Relaxed structures from a DFT study of atomic H adsorbed on Ru(0001) precovered with 1.3 chd per nm²

They can include metastable forms and reference structures, such as a clean host or a free molecule. Learned potentials proposed many of the starting structures, and made any amorphous part.

A slab (C12H17Ru100), relaxed in rev-vdW-DF2 with the first 50 atoms held:
129
Lattice="13.5531 0 0 -6.7765 11.7373 0 0 0 22.5" pbc="T T F"
Ru 0 1.565 6
Ru 2.711 1.565 6
Ru 5.421 1.565 6
Ru 8.132 1.565 6
Ru 10.842 1.565 6
Ru -1.355 3.912 6
Ru 1.355 3.912 6
Ru 4.066 3.912 6
Ru 6.777 3.912 6
Ru 9.487 3.912 6
Ru -2.711 6.26 6
Ru 0 6.26 6
Ru 2.711 6.26 6
Ru 5.421 6.26 6
Ru 8.132 6.26 6
Ru -4.066 8.607 6
Ru -1.355 8.607 6
Ru 1.355 8.607 6
Ru 4.066 8.607 6
Ru 6.776 8.607 6
Ru -5.421 10.955 6
Ru -2.711 10.955 6
Ru 0 10.955 6
Ru 2.711 10.955 6
Ru 5.421 10.955 6
Ru 1.355 0.782 8.138
Ru 4.066 0.782 8.138
Ru 6.777 0.782 8.138
Ru 9.487 0.782 8.138
Ru 12.198 0.782 8.138
Ru 0 3.13 8.138
Ru 2.711 3.13 8.138
Ru 5.421 3.13 8.138
Ru 8.132 3.13 8.138
Ru 10.843 3.13 8.138
Ru -1.355 5.477 8.138
Ru 1.355 5.477 8.138
Ru 4.066 5.477 8.138
Ru 6.777 5.477 8.138
Ru 9.487 5.477 8.138
Ru -2.711 7.825 8.138
Ru 0 7.825 8.138
Ru 2.711 7.825 8.138
Ru 5.421 7.825 8.138
Ru 8.132 7.825 8.138
Ru -4.066 10.172 8.138
Ru -1.355 10.172 8.138
Ru 1.355 10.172 8.138
Ru 4.066 10.172 8.138
Ru 6.777 10.172 8.138
Ru 0.006 1.564 10.278
Ru 2.717 1.565 10.268
Ru 5.421 1.565 10.284
Ru 8.129 1.562 10.279
Ru 10.839 1.565 10.284
Ru -1.365 3.919 10.268
Ru 1.361 3.911 10.257
Ru 4.064 3.912 10.276
Ru 6.774 3.911 10.269
Ru 9.479 3.905 10.251
Ru -2.714 6.253 10.269
Ru -0.001 6.268 10.264
Ru 2.712 6.26 10.281
Ru 5.416 6.256 10.273
Ru 8.131 6.254 10.288
Ru -4.07 8.618 10.275
Ru -1.362 8.612 10.279
Ru 1.352 8.608 10.282
Ru 4.064 8.615 10.26
Ru 6.768 8.613 10.275
Ru 5.415 10.949 10.264
Ru -5.423 10.955 10.263
Ru -2.705 10.957 10.26
Ru 0 10.953 10.28
Ru 2.706 10.955 10.277
Ru 4.102 0.802 12.336
Ru 6.778 0.78 12.342
Ru 9.474 0.766 12.339
Ru 12.191 0.77 12.334
Ru 0.019 3.145 12.307
Ru 5.418 3.127 12.342
Ru 8.104 3.107 12.334
Ru 2.73 3.163 12.33
Ru 1.383 5.469 12.343
Ru 4.076 5.465 12.346
Ru 6.735 5.481 12.329
Ru -2.686 7.824 12.34
Ru 5.4 7.807 12.327
Ru 8.085 7.801 12.316
Ru -1.338 10.177 12.34
Ru 1.355 10.185 12.347
Ru 4.048 10.162 12.334
Ru 1.355 0.815 12.391
Ru 10.834 3.155 12.375
Ru -1.326 5.447 12.359
Ru 9.466 5.495 12.397
Ru -0.003 7.848 12.354
Ru 2.728 7.833 12.359
Ru 6.778 10.12 12.375
Ru -4.087 10.166 12.373
H 1.374 7.051 13.424
H 12.483 0.661 14.348
H -2.739 7.599 14.345
C 2.238 0.01 14.485
C 11.083 3.833 14.452
C 9.747 4.389 14.499
C -1.371 4.839 14.452
C 7.418 9.853 14.451
C -4.714 10.312 14.45
C 1.129 0.919 14.567
C 9.509 5.805 14.566
H 3.24 0.402 14.714
H 8.916 3.713 14.741
H -0.4 4.374 14.703
H 7.348 8.78 14.712
H 1.395 1.936 14.873
H 8.495 6.078 14.88
H 11.232 2.876 14.973
H -3.961 9.722 14.993
C -0.218 0.431 15.071
C -2.954 6.736 15.062
C -1.639 6.026 15.378
H -0.8 6.739 15.354
H 5.494 10.3 15.384
C 6.53 10.674 15.391
H -0.513 1.024 15.957
H -3.319 7.284 15.951
H -1.703 5.637 16.416
H 6.916 10.54 16.423

A slab (C12H17Ru100), relaxed in rev-vdW-DF2 with the first 50 atoms held:
129
Lattice="13.5531 0 0 -6.7765 11.7373 0 0 0 22.5" pbc="T T F"
Ru 0 1.565 6
Ru 2.711 1.565 6
Ru 5.421 1.565 6
Ru 8.132 1.565 6
Ru 10.842 1.565 6
Ru -1.355 3.912 6
Ru 1.355 3.912 6
Ru 4.066 3.912 6
Ru 6.777 3.912 6
Ru 9.487 3.912 6
Ru -2.711 6.26 6
Ru 0 6.26 6
Ru 2.711 6.26 6
Ru 5.421 6.26 6
Ru 8.132 6.26 6
Ru -4.066 8.607 6
Ru -1.355 8.607 6
Ru 1.355 8.607 6
Ru 4.066 8.607 6
Ru 6.776 8.607 6
Ru -5.421 10.955 6
Ru -2.711 10.955 6
Ru 0 10.955 6
Ru 2.711 10.955 6
Ru 5.421 10.955 6
Ru 1.355 0.782 8.138
Ru 4.066 0.782 8.138
Ru 6.777 0.782 8.138
Ru 9.487 0.782 8.138
Ru 12.198 0.782 8.138
Ru 0 3.13 8.138
Ru 2.711 3.13 8.138
Ru 5.421 3.13 8.138
Ru 8.132 3.13 8.138
Ru 10.843 3.13 8.138
Ru -1.355 5.477 8.138
Ru 1.355 5.477 8.138
Ru 4.066 5.477 8.138
Ru 6.777 5.477 8.138
Ru 9.487 5.477 8.138
Ru -2.711 7.825 8.138
Ru 0 7.825 8.138
Ru 2.711 7.825 8.138
Ru 5.421 7.825 8.138
Ru 8.132 7.825 8.138
Ru -4.066 10.172 8.138
Ru -1.355 10.172 8.138
Ru 1.355 10.172 8.138
Ru 4.066 10.172 8.138
Ru 6.777 10.172 8.138
Ru -0.004 1.566 10.263
Ru 2.718 1.569 10.264
Ru 5.41 1.564 10.263
Ru 8.137 1.567 10.263
Ru 10.852 1.568 10.259
Ru -1.366 3.915 10.281
Ru 1.354 3.91 10.278
Ru 4.062 3.907 10.274
Ru 6.761 3.912 10.278
Ru 9.487 3.913 10.28
Ru -2.713 6.271 10.267
Ru -0.004 6.264 10.288
Ru 2.699 6.27 10.272
Ru 5.423 6.269 10.278
Ru 8.127 6.262 10.278
Ru -4.062 8.608 10.274
Ru -1.364 8.612 10.27
Ru 1.359 8.613 10.281
Ru 4.067 8.603 10.266
Ru 6.776 8.611 10.279
Ru -2.711 10.947 10.275
Ru -5.423 10.963 10.273
Ru 0.002 10.955 10.264
Ru 2.712 10.973 10.28
Ru 5.424 10.953 10.25
Ru 1.364 0.77 12.315
Ru 6.79 0.754 12.307
Ru -0.015 3.143 12.317
Ru 8.106 3.168 12.312
Ru -1.372 5.473 12.338
Ru 1.306 5.479 12.349
Ru 4.087 5.511 12.332
Ru 6.81 5.502 12.334
Ru 9.481 5.484 12.332
Ru -2.712 7.825 12.341
Ru 2.705 7.843 12.348
Ru 5.443 7.828 12.33
Ru 8.126 7.827 12.341
Ru 4.071 10.148 12.337
Ru -4.073 10.178 12.336
Ru -1.344 10.178 12.334
Ru 1.329 10.179 12.327
Ru 6.81 10.163 12.323
Ru 4.08 0.748 12.358
Ru 9.453 0.825 12.44
Ru 5.44 3.117 12.411
Ru 10.823 3.173 12.357
Ru -0.016 7.847 12.358
Ru 12.249 0.767 12.466
Ru 2.682 3.187 12.453
H 1.35 7.059 13.431
H 4.141 5.835 14.186
H 4.015 9.807 14.186
C 10.439 1.743 14.359
C 4.301 2.156 14.354
H 4.452 1.058 14.49
C 11.824 1.305 14.525
C 2.95 2.655 14.535
H 10.242 2.826 14.517
C 2.726 4.066 14.55
C 9.36 0.819 14.612
C 5.433 3.024 14.584
C 5.344 11.646 14.559
H 8.409 1.267 14.92
H -1.006 2.035 14.899
H 2.178 1.954 14.866
H 6.355 2.514 14.887
H 1.734 4.395 14.875
C 3.862 4.995 14.928
C 4.254 10.659 14.93
H 6.345 11.372 14.905
H 5.997 4.982 15.307
H 2.12 10.562 15.299
C 5.143 4.287 15.369
C 2.938 11.298 15.374
H 3.499 5.664 15.731
H 4.648 10.006 15.731
H 5.033 4.008 16.437
H 3.028 11.566 16.447

A slab (C12H17Ru100), relaxed in rev-vdW-DF2 with the first 50 atoms held:
129
Lattice="13.5531 0 0 -6.7765 11.7373 0 0 0 22.5" pbc="T T F"
Ru 0 1.565 6
Ru 2.711 1.565 6
Ru 5.421 1.565 6
Ru 8.132 1.565 6
Ru 10.842 1.565 6
Ru -1.355 3.912 6
Ru 1.355 3.912 6
Ru 4.066 3.912 6
Ru 6.777 3.912 6
Ru 9.487 3.912 6
Ru -2.711 6.26 6
Ru 0 6.26 6
Ru 2.711 6.26 6
Ru 5.421 6.26 6
Ru 8.132 6.26 6
Ru -4.066 8.607 6
Ru -1.355 8.607 6
Ru 1.355 8.607 6
Ru 4.066 8.607 6
Ru 6.776 8.607 6
Ru -5.421 10.955 6
Ru -2.711 10.955 6
Ru 0 10.955 6
Ru 2.711 10.955 6
Ru 5.421 10.955 6
Ru 1.355 0.782 8.138
Ru 4.066 0.782 8.138
Ru 6.777 0.782 8.138
Ru 9.487 0.782 8.138
Ru 12.198 0.782 8.138
Ru 0 3.13 8.138
Ru 2.711 3.13 8.138
Ru 5.421 3.13 8.138
Ru 8.132 3.13 8.138
Ru 10.843 3.13 8.138
Ru -1.355 5.477 8.138
Ru 1.355 5.477 8.138
Ru 4.066 5.477 8.138
Ru 6.777 5.477 8.138
Ru 9.487 5.477 8.138
Ru -2.711 7.825 8.138
Ru 0 7.825 8.138
Ru 2.711 7.825 8.138
Ru 5.421 7.825 8.138
Ru 8.132 7.825 8.138
Ru -4.066 10.172 8.138
Ru -1.355 10.172 8.138
Ru 1.355 10.172 8.138
Ru 4.066 10.172 8.138
Ru 6.777 10.172 8.138
Ru 8.129 1.561 10.247
Ru -0.002 1.565 10.263
Ru 2.708 1.566 10.278
Ru 5.423 1.564 10.265
Ru 10.844 1.584 10.286
Ru -1.36 3.909 10.273
Ru 1.358 3.909 10.272
Ru 4.062 3.908 10.274
Ru 6.785 3.897 10.287
Ru 9.475 3.915 10.268
Ru -2.713 6.262 10.272
Ru 0.004 6.258 10.279
Ru 2.708 6.265 10.269
Ru 5.416 6.264 10.275
Ru 8.134 6.268 10.279
Ru -4.058 8.613 10.255
Ru -1.357 8.609 10.271
Ru 1.356 8.612 10.28
Ru 4.069 8.606 10.254
Ru 6.773 8.61 10.262
Ru 2.71 10.944 10.286
Ru -5.414 10.955 10.269
Ru -2.708 10.954 10.285
Ru -0.002 10.957 10.279
Ru 5.428 10.96 10.281
Ru 1.366 0.817 12.332
Ru 4.061 0.78 12.34
Ru 6.751 0.768 12.325
Ru 9.482 0.755 12.332
Ru 12.22 0.808 12.322
Ru 0.024 3.133 12.332
Ru 2.715 3.124 12.345
Ru 5.385 3.128 12.328
Ru 6.731 5.446 12.313
Ru -1.315 5.504 12.321
Ru 4.058 5.452 12.33
Ru -2.69 7.817 12.33
Ru -4.026 10.193 12.336
Ru -1.348 10.169 12.34
Ru 1.34 10.162 12.337
Ru 4.06 10.165 12.335
Ru 10.881 3.166 12.435
Ru 1.363 5.459 12.359
Ru 9.527 5.513 12.353
Ru -0.016 7.841 12.361
Ru 2.716 7.827 12.353
Ru 5.434 7.764 12.372
Ru 8.116 7.817 12.365
Ru 6.771 10.205 12.391
Ru 8.088 3.103 12.469
H 1.37 7.044 13.421
H 9.535 0.456 14.203
C 9.868 4.114 14.344
C 6.108 7.462 14.438
C 7.527 7.927 14.446
H 4.391 10.003 14.378
C 8.485 3.674 14.519
H 10.069 5.201 14.49
C 7.697 9.363 14.481
C 8.193 2.275 14.566
C 10.952 3.198 14.61
C 6.583 10.265 14.571
H 6.042 6.386 14.69
H -4.854 9.758 14.704
H 7.192 2.004 14.916
H -1.649 3.655 14.902
H 7.757 4.4 14.892
H 6.849 11.282 14.879
C 9.287 1.296 14.951
H 8.281 7.338 14.988
C 5.246 9.767 15.091
H 11.421 1.222 15.341
C 10.596 1.953 15.393
H 4.186 7.893 15.385
C 5.22 8.269 15.393
H 8.896 0.647 15.757
H 4.965 10.346 15.992
H 5.614 8.12 16.421
H 10.496 2.24 16.46

A slab (C12H17Ru100), relaxed in rev-vdW-DF2 with the first 50 atoms held:
129
Lattice="13.5531 0 0 -6.7765 11.7373 0 0 0 22.5" pbc="T T F"
Ru 0 1.565 6
Ru 2.711 1.565 6
Ru 5.421 1.565 6
Ru 8.132 1.565 6
Ru 10.842 1.565 6
Ru -1.355 3.912 6
Ru 1.355 3.912 6
Ru 4.066 3.912 6
Ru 6.777 3.912 6
Ru 9.487 3.912 6
Ru -2.711 6.26 6
Ru 0 6.26 6
Ru 2.711 6.26 6
Ru 5.421 6.26 6
Ru 8.132 6.26 6
Ru -4.066 8.607 6
Ru -1.355 8.607 6
Ru 1.355 8.607 6
Ru 4.066 8.607 6
Ru 6.776 8.607 6
Ru -5.421 10.955 6
Ru -2.711 10.955 6
Ru 0 10.955 6
Ru 2.711 10.955 6
Ru 5.421 10.955 6
Ru 1.355 0.782 8.138
Ru 4.066 0.782 8.138
Ru 6.777 0.782 8.138
Ru 9.487 0.782 8.138
Ru 12.198 0.782 8.138
Ru 0 3.13 8.138
Ru 2.711 3.13 8.138
Ru 5.421 3.13 8.138
Ru 8.132 3.13 8.138
Ru 10.843 3.13 8.138
Ru -1.355 5.477 8.138
Ru 1.355 5.477 8.138
Ru 4.066 5.477 8.138
Ru 6.777 5.477 8.138
Ru 9.487 5.477 8.138
Ru -2.711 7.825 8.138
Ru 0 7.825 8.138
Ru 2.711 7.825 8.138
Ru 5.421 7.825 8.138
Ru 8.132 7.825 8.138
Ru -4.066 10.172 8.138
Ru -1.355 10.172 8.138
Ru 1.355 10.172 8.138
Ru 4.066 10.172 8.138
Ru 6.777 10.172 8.138
Ru 4.067 3.918 10.245
Ru 0.005 1.565 10.274
Ru 2.727 1.557 10.283
Ru 5.427 1.573 10.263
Ru 8.132 1.569 10.285
Ru 10.842 1.554 10.277
Ru -1.362 3.906 10.259
Ru 1.346 3.916 10.262
Ru 6.773 3.915 10.26
Ru 9.491 3.915 10.268
Ru -2.711 6.249 10.275
Ru -0.008 6.253 10.284
Ru 2.715 6.259 10.285
Ru 5.416 6.258 10.267
Ru 8.134 6.262 10.274
Ru -4.077 8.614 10.274
Ru -1.356 8.61 10.277
Ru 1.353 8.603 10.282
Ru 4.069 8.618 10.265
Ru 6.774 8.612 10.283
Ru -5.418 10.957 10.269
Ru -2.711 10.966 10.27
Ru 0.001 10.957 10.276
Ru 2.717 10.957 10.269
Ru 5.419 10.953 10.277
Ru 1.331 0.775 12.328
Ru 9.48 0.785 12.338
Ru 12.213 0.783 12.337
Ru 0.022 3.101 12.313
Ru 8.14 3.136 12.316
Ru 2.696 3.15 12.331
Ru 1.368 5.478 12.343
Ru 4.084 5.501 12.327
Ru 6.754 5.497 12.316
Ru 5.421 7.823 12.333
Ru 8.09 7.841 12.332
Ru -2.7 7.857 12.333
Ru -1.337 10.14 12.314
Ru -4.085 10.169 12.327
Ru 1.359 10.176 12.335
Ru 4.062 10.178 12.342
Ru 6.782 10.177 12.34
Ru 4.078 0.734 12.442
Ru 6.811 0.747 12.351
Ru 10.857 3.087 12.354
Ru -1.337 5.452 12.41
Ru 2.73 7.83 12.354
Ru 0.021 7.853 12.352
Ru 5.435 3.178 12.474
Ru 9.455 5.533 12.461
H 1.38 7.046 13.436
H 2.413 3.298 14.197
H -2.644 8.164 14.2
C 5.377 1.113 14.362
C -2.499 4.494 14.353
H 6.206 0.387 14.508
C 5.71 2.525 14.529
H 11.201 3.392 14.477
C 9.705 4.994 14.538
C 4.032 0.657 14.616
C 4.663 3.497 14.57
C -1.364 5.353 14.585
C 9.487 6.407 14.555
H 6.71 2.77 14.897
C 3.258 3.064 14.945
H 8.931 4.296 14.87
H 4.944 4.495 14.921
H -0.437 4.84 14.87
H 8.495 6.74 14.877
C -2.926 7.328 14.943
H -2.847 11.345 14.915
H 2.083 1.279 15.31
H -0.79 7.306 15.315
C 3.134 1.604 15.382
C -1.646 6.613 15.375
H 2.902 3.732 15.752
H -3.285 7.991 15.753
H -1.754 6.326 16.441
H 3.412 1.539 16.454

A slab (C12H16Ru100), relaxed in rev-vdW-DF2 with the first 50 atoms held:
128
Lattice="13.5531 0 0 -6.7765 11.7373 0 0 0 22.5" pbc="T T F"
Ru 0 1.565 6
Ru 2.711 1.565 6
Ru 5.421 1.565 6
Ru 8.132 1.565 6
Ru 10.842 1.565 6
Ru -1.355 3.912 6
Ru 1.355 3.912 6
Ru 4.066 3.912 6
Ru 6.777 3.912 6
Ru 9.487 3.912 6
Ru -2.711 6.26 6
Ru 0 6.26 6
Ru 2.711 6.26 6
Ru 5.421 6.26 6
Ru 8.132 6.26 6
Ru -4.066 8.607 6
Ru -1.355 8.607 6
Ru 1.355 8.607 6
Ru 4.066 8.607 6
Ru 6.776 8.607 6
Ru -5.421 10.955 6
Ru -2.711 10.955 6
Ru 0 10.955 6
Ru 2.711 10.955 6
Ru 5.421 10.955 6
Ru 1.355 0.782 8.138
Ru 4.066 0.782 8.138
Ru 6.777 0.782 8.138
Ru 9.487 0.782 8.138
Ru 12.198 0.782 8.138
Ru 0 3.13 8.138
Ru 2.711 3.13 8.138
Ru 5.421 3.13 8.138
Ru 8.132 3.13 8.138
Ru 10.843 3.13 8.138
Ru -1.355 5.477 8.138
Ru 1.355 5.477 8.138
Ru 4.066 5.477 8.138
Ru 6.777 5.477 8.138
Ru 9.487 5.477 8.138
Ru -2.711 7.825 8.138
Ru 0 7.825 8.138
Ru 2.711 7.825 8.138
Ru 5.421 7.825 8.138
Ru 8.132 7.825 8.138
Ru -4.066 10.172 8.138
Ru -1.355 10.172 8.138
Ru 1.355 10.172 8.138
Ru 4.066 10.172 8.138
Ru 6.777 10.172 8.138
Ru 5.424 10.954 10.249
Ru -0.004 1.565 10.261
Ru 2.718 1.57 10.265
Ru 5.41 1.564 10.266
Ru 8.138 1.565 10.264
Ru 10.852 1.568 10.261
Ru -1.366 3.915 10.282
Ru 1.355 3.913 10.281
Ru 4.062 3.908 10.276
Ru 6.76 3.913 10.279
Ru 9.489 3.914 10.281
Ru -2.712 6.271 10.269
Ru -0.005 6.265 10.285
Ru 2.697 6.271 10.27
Ru 5.423 6.27 10.28
Ru 8.128 6.263 10.278
Ru -4.063 8.609 10.273
Ru -1.359 8.61 10.276
Ru 1.358 8.613 10.278
Ru 4.063 8.602 10.27
Ru 6.777 8.612 10.279
Ru -2.711 10.947 10.276
Ru -5.422 10.964 10.271
Ru 0.002 10.956 10.266
Ru 2.712 10.973 10.282
Ru 1.364 0.769 12.315
Ru 6.79 0.755 12.311
Ru -0.01 3.141 12.317
Ru 8.106 3.168 12.312
Ru -1.361 5.48 12.339
Ru 1.307 5.497 12.332
Ru 4.077 5.521 12.338
Ru 6.813 5.503 12.335
Ru 9.481 5.484 12.333
Ru -2.71 7.828 12.343
Ru 0.004 7.837 12.343
Ru 2.687 7.836 12.329
Ru 5.443 7.833 12.33
Ru 8.126 7.828 12.341
Ru 4.074 10.144 12.339
Ru -4.073 10.178 12.336
Ru -1.347 10.177 12.336
Ru 1.33 10.164 12.329
Ru 6.811 10.165 12.323
Ru 4.08 0.745 12.36
Ru 9.453 0.823 12.442
Ru 5.441 3.118 12.407
Ru 10.822 3.176 12.36
Ru 12.251 0.767 12.47
Ru 2.678 3.19 12.454
H 4.186 5.857 14.179
H 4.032 9.825 14.196
C 10.447 1.755 14.355
C 4.273 2.171 14.352
H 4.406 1.069 14.489
C 11.833 1.323 14.526
C 2.931 2.69 14.538
H 10.246 2.839 14.508
C 2.733 4.107 14.535
C 9.37 0.829 14.614
C 5.42 3.019 14.577
C 5.358 11.664 14.565
H 8.418 1.276 14.92
H 2.148 2.006 14.878
H -1 2.058 14.896
H 6.334 2.493 14.88
H 1.745 4.459 14.855
C 3.884 5.017 14.916
C 4.271 10.675 14.94
H 6.36 11.394 14.912
H 6.017 4.967 15.304
H 2.138 10.575 15.317
C 5.152 4.287 15.361
C 2.954 11.314 15.383
H 3.53 5.691 15.719
H 4.667 10.026 15.743
H 5.031 4.008 16.429
H 3.047 11.59 16.454
